Relaxed structures: P-4m2 InGaSb2(100) [zincblende (110)] on P63/mmc InSe(0001)

5 cells of InGaSb2(100) on 10 of InSe(0001), with [021] along [5-4-10]; the film is strained by +3.3% and −4.3% in the plane and −0.1% along its normal. The learned potential PET-MAD placed the film on the substrate, for up to three pairs of terminations. DFT then relaxed up to 6 Å on each side of the interface, with the rest of the substrate held and the rest of the film rigid, and the same atoms of each slab alone.

The interface (25 Ga, 85 In, 50 Sb and 60 Se atoms), relaxed in r2SCAN+rVV10:
220
Lattice="-2.0128 10.4589 0 -12.0769 -6.9726 0 0 0 60.48" pbc="T T F"
Se -12.07 -4.643 7.251
Se -8.045 -4.643 7.251
Se -10.058 -1.156 7.251
Se -6.032 -1.156 7.251
Se -2.006 -1.156 7.251
Se -12.07 2.33 7.251
Se -8.045 2.33 7.251
Se -4.019 2.33 7.251
Se -6.032 5.816 7.251
Se -2.006 5.816 7.251
In -10.058 -5.803 8.521
In -12.071 -2.317 8.521
In -8.045 -2.317 8.521
In -4.02 -2.317 8.521
In -10.058 1.17 8.521
In -6.033 1.17 8.521
In -2.007 1.17 8.521
In -8.045 4.656 8.521
In -4.02 4.656 8.521
In -2.007 8.142 8.521
In -10.064 -5.811 11.319
In -12.077 -2.324 11.319
In -8.051 -2.324 11.319
In -4.026 -2.324 11.319
In -10.064 1.162 11.319
In -6.038 1.162 11.319
In -2.013 1.162 11.319
In -8.051 4.648 11.319
In -4.026 4.648 11.319
In -2.013 8.135 11.319
Se -12.077 -4.648 12.586
Se -8.051 -4.648 12.586
Se -10.064 -1.162 12.586
Se -6.038 -1.162 12.586
Se -2.013 -1.162 12.586
Se -12.077 2.324 12.586
Se -8.051 2.324 12.586
Se -4.026 2.324 12.586
Se -6.038 5.811 12.586
Se -2.013 5.81 12.586
Se -10.064 -5.811 15.715
Se -12.077 -2.324 15.715
Se -8.051 -2.324 15.715
Se -4.026 -2.324 15.715
Se -10.064 1.162 15.715
Se -6.038 1.162 15.715
Se -2.013 1.162 15.715
Se -8.051 4.648 15.715
Se -4.026 4.648 15.715
Se -2.013 8.135 15.715
In -12.077 -4.648 16.983
In -8.051 -4.648 16.983
In -10.064 -1.162 16.983
In -6.038 -1.162 16.983
In -2.013 -1.162 16.983
In -12.077 2.324 16.983
In -8.051 2.324 16.983
In -4.026 2.324 16.983
In -6.038 5.811 16.983
In -2.013 5.81 16.983
In -12.077 -4.648 19.774
In -8.051 -4.648 19.774
In -10.064 -1.162 19.774
In -6.038 -1.162 19.774
In -2.013 -1.162 19.774
In -12.077 2.324 19.774
In -8.051 2.324 19.774
In -4.026 2.324 19.774
In -6.038 5.811 19.774
In -2.013 5.81 19.774
Se -10.064 -5.811 21.041
Se -12.077 -2.324 21.041
Se -8.051 -2.324 21.041
Se -4.026 -2.324 21.041
Se -10.064 1.162 21.041
Se -6.038 1.162 21.041
Se -2.013 1.162 21.041
Se -8.051 4.648 21.041
Se -4.026 4.648 21.041
Se -2.013 8.135 21.041
Se -12.077 -4.648 24.17
Se -8.051 -4.648 24.17
Se -10.064 -1.162 24.17
Se -6.038 -1.162 24.17
Se -2.013 -1.162 24.17
Se -12.077 2.324 24.17
Se -8.051 2.324 24.17
Se -4.026 2.324 24.17
Se -6.038 5.811 24.17
Se -2.013 5.81 24.17
In -12.071 -2.324 25.429
In -8.057 -2.323 25.426
In -10.065 1.158 25.432
In -6.035 1.166 25.438
In -2.019 1.159 25.432
In -12.069 4.645 25.43
In -4.028 4.646 25.446
In -8.052 4.656 25.425
In -6.036 8.133 25.45
In -2.015 8.135 25.432
In -12.051 -2.332 28.206
In -8.079 -2.317 28.203
In -10.067 1.142 28.216
In -2.035 1.129 28.218
In -6.046 1.195 28.229
In -12.038 4.62 28.211
In -8.066 4.694 28.2
In -2.028 8.119 28.216
In -4.029 -2.319 28.257
In -4.026 4.637 28.251
Se -12.065 -4.689 29.418
Se -8.074 2.371 29.45
Se -8.053 -4.62 29.501
Se -10.068 -1.165 29.526
Se -6.075 -1.144 29.464
Se -12.086 2.293 29.483
Se -4.019 2.317 29.542
Se -6.051 5.805 29.524
Se -1.98 5.788 29.473
Se -4.017 9.287 29.532
Sb -11.163 3.831 32.748
Sb -12.374 -3.774 32.796
Sb -4.721 -1.744 32.773
Sb -7.942 0.994 32.779
Sb -3.552 5.955 32.758
In -2.98 3.346 33.434
In -11.814 -6.396 33.452
In -7.377 -1.591 33.51
In -10.606 1.228 33.465
In -6.204 6.11 33.477
Ga -3.882 -0.857 35.135
Ga -7.11 1.915 35.132
Ga -10.349 4.708 35.128
Ga -2.691 6.821 35.124
Sb -8.903 -3.173 35.193
Ga -11.559 -2.936 35.177
Sb -12.112 -0.355 35.178
Sb -4.453 1.728 35.153
Sb -7.695 4.496 35.169
Sb -3.239 9.411 35.152
In -12.102 -6.76 37.388
Sb -12.53 -4.007 37.415
In -7.671 -1.877 37.392
Sb -4.865 -1.909 37.393
In -10.894 0.919 37.395
Sb -8.089 0.877 37.397
In -3.258 3.01 37.383
Sb -11.312 3.669 37.397
In -6.472 5.79 37.381
Sb -3.664 5.768 37.388
Sb -8.86 -3.121 39.609
Ga -11.508 -2.901 39.606
Ga -3.86 -0.81 39.606
Sb -12.081 -0.332 39.609
Sb -4.432 1.76 39.609
Ga -7.08 1.979 39.606
Sb -7.652 4.549 39.609
Ga -10.3 4.769 39.606
Ga -2.652 6.86 39.606
Sb -3.224 9.43 39.609
In -12.106 -6.755 41.828
Sb -12.52 -4.001 41.827
In -7.678 -1.874 41.828
Sb -4.871 -1.91 41.827
In -10.898 0.915 41.828
Sb -8.092 0.879 41.827
In -3.249 3.007 41.828
Sb -11.312 3.668 41.827
In -6.47 5.796 41.828
Sb -3.664 5.76 41.827
Sb -8.86 -3.121 44.047
Ga -11.508 -2.901 44.045
Ga -3.86 -0.81 44.045
Sb -12.081 -0.332 44.047
Sb -4.432 1.76 44.047
Ga -7.08 1.979 44.045
Sb -7.652 4.549 44.047
Ga -10.3 4.769 44.045
Ga -2.652 6.86 44.045
Sb -3.224 9.43 44.047
In -12.106 -6.755 46.266
Sb -12.52 -4.001 46.265
In -7.678 -1.874 46.266
Sb -4.871 -1.91 46.265
In -10.898 0.915 46.266
Sb -8.092 0.879 46.265
In -3.249 3.007 46.266
Sb -11.312 3.668 46.265
In -6.47 5.796 46.266
Sb -3.664 5.76 46.265
Sb -8.86 -3.121 48.486
Ga -11.508 -2.901 48.483
Ga -3.86 -0.81 48.483
Sb -12.081 -0.332 48.486
Sb -4.432 1.76 48.486
Ga -7.08 1.979 48.483
Sb -7.652 4.549 48.486
Ga -10.3 4.769 48.483
Ga -2.652 6.86 48.483
Sb -3.224 9.43 48.486
Sb -12.554 -4.046 50.643
Sb -4.905 -1.955 50.643
Sb -8.126 0.834 50.643
Sb -11.347 3.623 50.643
Sb -3.698 5.715 50.643
In -7.728 -1.936 50.812
In -0.08 0.156 50.812
In -10.949 0.853 50.812
In -3.3 2.945 50.812
In -6.521 5.734 50.812
Ga -11.205 -2.574 52.34
Ga -3.556 -0.482 52.34
Ga -6.777 2.307 52.34
Ga -9.997 5.096 52.34
Ga -2.349 7.187 52.34
Sb -8.775 -3.03 53.227
Sb -11.995 -0.241 53.227
Sb -4.347 1.85 53.227
Sb -7.567 4.639 53.227
Sb -3.139 9.52 53.227

The strained slab of P-4m2 InGaSb2(100) [zincblende (110)] alone (25 Ga, 25 In and 50 Sb atoms), relaxed in r2SCAN+rVV10:
100
Lattice="-2.0128 10.4589 0 -12.0769 -6.9726 0 0 0 33.6" pbc="T T F"
Sb -12.373 -3.823 6.557
Sb -4.723 -1.731 6.557
Sb -7.943 1.058 6.557
Sb -11.164 3.847 6.557
Sb -3.517 5.939 6.557
In -11.785 -6.393 7.344
In -7.357 -1.512 7.344
In -10.577 1.276 7.344
In -2.929 3.368 7.343
In -6.151 6.159 7.345
Ga -11.531 -2.922 8.923
Ga -3.882 -0.83 8.924
Ga -7.103 1.96 8.924
Ga -10.324 4.748 8.924
Ga -2.675 6.84 8.923
Sb -8.877 -3.136 8.996
Sb -12.097 -0.347 8.997
Sb -4.449 1.744 8.996
Sb -7.669 4.533 8.997
Sb -3.241 9.414 8.996
In -12.101 -6.75 11.218
Sb -12.509 -3.985 11.198
In -7.672 -1.87 11.218
Sb -4.861 -1.894 11.197
In -10.893 0.92 11.219
Sb -8.08 0.895 11.197
In -3.245 3.012 11.218
Sb -11.301 3.684 11.197
In -6.465 5.8 11.218
Sb -3.653 5.777 11.197
Sb -8.876 -3.111 13.425
Ga -11.524 -2.891 13.422
Ga -3.875 -0.799 13.422
Sb -12.097 -0.321 13.425
Sb -4.448 1.77 13.425
Ga -7.096 1.99 13.422
Sb -7.668 4.559 13.425
Ga -10.316 4.779 13.422
Ga -2.668 6.871 13.422
Sb -3.24 9.44 13.425
Sb -12.536 -3.991 15.643
In -7.694 -1.863 15.644
Sb -4.887 -1.899 15.643
In -0.045 0.229 15.644
In -10.914 0.926 15.644
Sb -8.108 0.89 15.643
In -3.265 3.018 15.644
Sb -11.328 3.679 15.643
In -6.486 5.807 15.644
Sb -3.68 5.771 15.643
Sb -8.876 -3.111 17.864
Ga -11.524 -2.891 17.861
Ga -3.875 -0.799 17.861
Sb -12.097 -0.321 17.864
Sb -4.448 1.77 17.864
Ga -7.096 1.99 17.861
Sb -7.668 4.559 17.864
Ga -10.316 4.779 17.861
Ga -2.668 6.871 17.861
Sb -3.24 9.44 17.864
Sb -12.536 -3.991 20.082
In -7.694 -1.863 20.083
Sb -4.887 -1.899 20.082
In -0.045 0.229 20.083
In -10.914 0.926 20.083
Sb -8.108 0.89 20.082
In -3.265 3.018 20.083
Sb -11.328 3.679 20.082
In -6.486 5.807 20.083
Sb -3.68 5.771 20.082
Sb -8.876 -3.111 22.303
Ga -11.524 -2.891 22.3
Ga -3.875 -0.799 22.3
Sb -12.097 -0.321 22.303
Sb -4.448 1.77 22.303
Ga -7.096 1.99 22.3
Sb -7.668 4.559 22.303
Ga -10.316 4.779 22.3
Ga -2.668 6.871 22.3
Sb -3.24 9.44 22.303
Sb -12.57 -4.036 24.459
Sb -4.921 -1.944 24.459
Sb -8.142 0.845 24.459
Sb -11.362 3.634 24.459
Sb -3.714 5.726 24.459
In -7.744 -1.925 24.628
In -0.096 0.167 24.628
In -10.965 0.864 24.628
In -3.316 2.956 24.628
In -6.537 5.745 24.628
Ga -11.221 -2.564 26.156
Ga -3.572 -0.472 26.156
Ga -6.793 2.317 26.156
Ga -10.013 5.106 26.156
Ga -2.364 7.198 26.156
Sb -8.791 -3.02 27.043
Sb -12.011 -0.231 27.043
Sb -4.362 1.861 27.043
Sb -7.583 4.65 27.043
Sb -3.155 9.531 27.043

The interface (25 Ga, 85 In, 50 Sb and 60 Se atoms), relaxed in r2SCAN+rVV10:
220
Lattice="-2.0128 10.4589 0 -12.0769 -6.9726 0 0 0 60.48" pbc="T T F"
Se -12.07 -4.643 7.191
Se -8.045 -4.643 7.191
Se -10.058 -1.156 7.191
Se -6.032 -1.156 7.191
Se -2.006 -1.156 7.191
Se -12.07 2.33 7.191
Se -8.045 2.33 7.191
Se -4.019 2.33 7.191
Se -6.032 5.816 7.191
Se -2.006 5.816 7.191
In -10.058 -5.803 8.46
In -12.071 -2.317 8.46
In -8.045 -2.317 8.46
In -4.02 -2.317 8.46
In -10.058 1.17 8.46
In -6.033 1.17 8.46
In -2.007 1.17 8.46
In -8.045 4.656 8.46
In -4.02 4.656 8.46
In -2.007 8.142 8.46
In -10.064 -5.811 11.258
In -12.077 -2.324 11.258
In -8.051 -2.324 11.258
In -4.026 -2.324 11.258
In -10.064 1.162 11.258
In -6.038 1.162 11.258
In -2.013 1.162 11.258
In -8.051 4.648 11.258
In -4.026 4.648 11.258
In -2.013 8.135 11.258
Se -12.077 -4.648 12.526
Se -8.051 -4.648 12.526
Se -10.064 -1.162 12.526
Se -6.038 -1.162 12.526
Se -2.013 -1.162 12.526
Se -12.077 2.324 12.526
Se -8.051 2.324 12.526
Se -4.026 2.324 12.526
Se -6.038 5.811 12.526
Se -2.013 5.81 12.526
Se -10.064 -5.811 15.655
Se -12.077 -2.324 15.655
Se -8.051 -2.324 15.655
Se -4.026 -2.324 15.655
Se -10.064 1.162 15.655
Se -6.038 1.162 15.655
Se -2.013 1.162 15.655
Se -8.051 4.648 15.655
Se -4.026 4.648 15.655
Se -2.013 8.135 15.655
In -12.077 -4.648 16.922
In -8.051 -4.648 16.922
In -10.064 -1.162 16.922
In -6.038 -1.162 16.922
In -2.013 -1.162 16.922
In -12.077 2.324 16.922
In -8.051 2.324 16.922
In -4.026 2.324 16.922
In -6.038 5.811 16.922
In -2.013 5.81 16.922
In -12.077 -4.648 19.714
In -8.051 -4.648 19.714
In -10.064 -1.162 19.714
In -6.038 -1.162 19.714
In -2.013 -1.162 19.714
In -12.077 2.324 19.714
In -8.051 2.324 19.714
In -4.026 2.324 19.714
In -6.038 5.811 19.714
In -2.013 5.81 19.714
Se -10.064 -5.811 20.981
Se -12.077 -2.324 20.981
Se -8.051 -2.324 20.981
Se -4.026 -2.324 20.981
Se -10.064 1.162 20.981
Se -6.038 1.162 20.981
Se -2.013 1.162 20.981
Se -8.051 4.648 20.981
Se -4.026 4.648 20.981
Se -2.013 8.135 20.981
Se -12.077 -4.648 24.11
Se -8.051 -4.648 24.11
Se -10.064 -1.162 24.11
Se -6.038 -1.162 24.11
Se -2.013 -1.162 24.11
Se -12.077 2.324 24.11
Se -8.051 2.324 24.11
Se -4.026 2.324 24.11
Se -6.038 5.811 24.11
Se -2.013 5.81 24.11
In -10.068 -5.807 25.361
In -12.083 -2.327 25.367
In -8.047 -2.324 25.374
In -4.029 -2.325 25.379
In -10.061 1.168 25.36
In -6.041 1.161 25.382
In -2.008 1.16 25.378
In -8.051 4.648 25.385
In -4.025 4.649 25.383
In -2.011 8.131 25.376
In -10.086 -5.79 28.13
In -12.108 -2.342 28.144
In -10.059 1.206 28.13
In -8.045 -2.311 28.16
In -1.993 1.145 28.169
In -6.043 1.155 28.179
In -4.032 4.644 28.18
In -8.052 4.653 28.185
In -6.054 8.121 28.171
In -1.998 8.113 28.164
Se -10.091 -1.136 29.346
Se -8.083 -4.643 29.414
Se -4.008 2.302 29.423
Se -12.069 2.354 29.397
Se -4.019 9.264 29.421
Se -12.075 -4.644 29.452
Se -6.043 -1.161 29.467
Se -8.055 2.328 29.459
Se -6.04 5.808 29.463
Se -2.014 5.797 29.459
Sb -2.148 0.48 32.779
Sb -13.041 1.122 32.795
Sb -5.384 3.268 32.771
Sb -8.576 6.057 32.786
Sb -9.778 -1.634 32.86
Ga -8.989 -3.973 33.705
Ga -12.228 -1.194 33.702
Ga -4.585 0.935 33.656
Ga -7.807 3.717 33.668
Ga -3.392 8.593 33.668
In -8.709 -0.506 35.233
In -1.088 1.571 35.187
In -11.956 2.26 35.172
In -4.313 4.365 35.176
In -7.52 7.156 35.19
Sb -10.358 -5.446 35.4
Sb -5.907 -0.542 35.396
Sb -9.15 2.246 35.393
Sb -1.51 4.319 35.413
Sb -4.72 7.121 35.402
Sb -9.874 -1.718 37.517
Sb -2.217 0.376 37.505
Sb -13.086 1.077 37.5
Sb -5.444 3.171 37.499
Sb -8.664 5.963 37.503
Ga -9.302 -4.295 37.58
Ga -12.524 -1.499 37.584
Ga -4.866 0.595 37.584
Ga -8.097 3.385 37.579
Ga -3.66 8.259 37.583
Sb -10.328 -5.403 39.762
In -8.706 -0.486 39.763
Sb -5.9 -0.522 39.762
In -1.058 1.605 39.763
In -11.927 2.303 39.763
Sb -9.121 2.267 39.762
In -4.278 4.395 39.763
Sb -1.472 4.359 39.762
Sb -4.692 7.148 39.762
In -7.499 7.184 39.763
Ga -9.316 -4.303 41.98
Sb -9.889 -1.734 41.983
Ga -12.537 -1.514 41.98
Sb -2.24 0.358 41.983
Ga -4.888 0.578 41.98
Sb -13.109 1.055 41.983
Sb -5.46 3.147 41.983
Ga -8.109 3.367 41.98
Sb -8.681 5.936 41.983
Ga -3.68 8.248 41.98
Sb -10.328 -5.403 44.201
In -8.706 -0.486 44.202
Sb -5.9 -0.522 44.201
In -1.058 1.605 44.202
In -11.927 2.303 44.202
Sb -9.121 2.267 44.201
In -4.278 4.395 44.202
Sb -1.472 4.359 44.201
Sb -4.692 7.148 44.201
In -7.499 7.184 44.202
Ga -9.316 -4.303 46.419
Sb -9.889 -1.734 46.422
Ga -12.537 -1.514 46.419
Sb -2.24 0.358 46.422
Ga -4.888 0.578 46.419
Sb -13.109 1.055 46.422
Sb -5.46 3.147 46.422
Ga -8.109 3.367 46.419
Sb -8.681 5.936 46.422
Ga -3.68 8.248 46.419
Sb -10.328 -5.403 48.639
In -8.706 -0.486 48.64
Sb -5.9 -0.522 48.639
In -1.058 1.605 48.64
In -11.927 2.303 48.64
Sb -9.121 2.267 48.639
In -4.278 4.395 48.64
Sb -1.472 4.359 48.639
Sb -4.692 7.148 48.639
In -7.499 7.184 48.64
Ga -9.351 -4.343 50.914
Sb -9.916 -1.767 50.852
Ga -12.571 -1.554 50.914
Sb -2.267 0.325 50.852
Ga -4.922 0.538 50.914
Sb -13.136 1.022 50.852
Sb -5.487 3.114 50.852
Ga -8.143 3.327 50.914
Sb -8.708 5.903 50.852
Ga -3.715 8.208 50.914
In -5.175 -2.931 52.504
In -8.396 -0.142 52.504
In -0.747 1.95 52.504
In -11.616 2.647 52.504
In -3.968 4.739 52.504
Sb -10.19 -5.239 53.286
Sb -5.762 -0.359 53.286
Sb -8.982 2.43 53.286
Sb -1.333 4.522 53.286
Sb -4.554 7.311 53.286

The strained slab of P-4m2 InGaSb2(100) [zincblende (110)] alone (25 Ga, 25 In and 50 Sb atoms), relaxed in r2SCAN+rVV10:
100
Lattice="-2.0128 10.4589 0 -12.0769 -6.9726 0 0 0 33.6" pbc="T T F"
Sb -9.806 -1.618 6.552
Sb -2.158 0.473 6.553
Sb -13.026 1.17 6.553
Sb -5.378 3.262 6.553
Sb -8.599 6.051 6.554
Ga -9.012 -3.945 7.453
Ga -12.231 -1.156 7.453
Ga -4.583 0.936 7.453
Ga -7.803 3.725 7.453
Ga -3.375 8.606 7.453
In -8.734 -0.507 8.947
In -1.086 1.585 8.947
In -11.955 2.282 8.947
In -4.306 4.374 8.947
In -7.527 7.163 8.948
Sb -10.358 -5.423 9.168
Sb -5.93 -0.542 9.168
Sb -9.15 2.248 9.168
Sb -1.502 4.339 9.168
Sb -4.722 7.128 9.169
Ga -9.306 -4.283 11.35
Sb -9.875 -1.705 11.265
Ga -12.526 -1.494 11.35
Sb -2.226 0.386 11.265
Ga -4.878 0.598 11.35
Sb -13.095 1.083 11.265
Sb -5.447 3.175 11.265
Ga -8.098 3.387 11.35
Sb -8.668 5.964 11.265
Ga -3.67 8.268 11.35
Sb -10.343 -5.395 13.527
In -8.721 -0.479 13.528
Sb -5.915 -0.515 13.527
In -1.072 1.613 13.528
In -11.941 2.31 13.528
Sb -9.135 2.274 13.527
In -4.293 4.402 13.528
Sb -1.486 4.366 13.527
In -7.513 7.191 13.528
Sb -4.707 7.155 13.527
Ga -9.331 -4.295 15.745
Sb -9.903 -1.726 15.748
Ga -12.552 -1.506 15.745
Sb -2.255 0.366 15.748
Ga -4.903 0.585 15.745
Sb -13.124 1.063 15.748
Sb -5.475 3.155 15.748
Ga -8.123 3.374 15.745
Sb -8.696 5.944 15.748
Ga -3.695 8.255 15.745
Sb -10.343 -5.395 17.966
In -8.721 -0.479 17.967
Sb -5.915 -0.515 17.966
In -1.072 1.613 17.967
In -11.941 2.31 17.967
Sb -9.135 2.274 17.966
In -4.293 4.402 17.967
Sb -1.486 4.366 17.966
In -7.513 7.191 17.967
Sb -4.707 7.155 17.966
Ga -9.331 -4.295 20.184
Sb -9.903 -1.726 20.187
Ga -12.552 -1.506 20.184
Sb -2.255 0.366 20.187
Ga -4.903 0.585 20.184
Sb -13.124 1.063 20.187
Sb -5.475 3.155 20.187
Ga -8.123 3.374 20.184
Sb -8.696 5.944 20.187
Ga -3.695 8.255 20.184
Sb -10.343 -5.395 22.404
In -8.721 -0.479 22.405
Sb -5.915 -0.515 22.404
In -1.072 1.613 22.405
In -11.941 2.31 22.405
Sb -9.135 2.274 22.404
In -4.293 4.402 22.405
Sb -1.486 4.366 22.404
In -7.513 7.191 22.405
Sb -4.707 7.155 22.404
Sb -9.93 -1.759 24.617
Sb -2.282 0.333 24.617
Sb -13.151 1.03 24.617
Sb -5.502 3.122 24.617
Sb -8.723 5.911 24.617
Ga -9.365 -4.335 24.679
Ga -12.586 -1.546 24.679
Ga -4.937 0.545 24.679
Ga -8.158 3.334 24.679
Ga -3.729 8.215 24.679
In -5.19 -2.924 26.269
In -8.411 -0.135 26.269
In -0.762 1.957 26.269
In -11.631 2.655 26.269
In -3.982 4.746 26.269
Sb -10.205 -5.232 27.051
Sb -5.776 -0.351 27.051
Sb -8.997 2.438 27.051
Sb -1.348 4.53 27.051
Sb -4.569 7.319 27.051
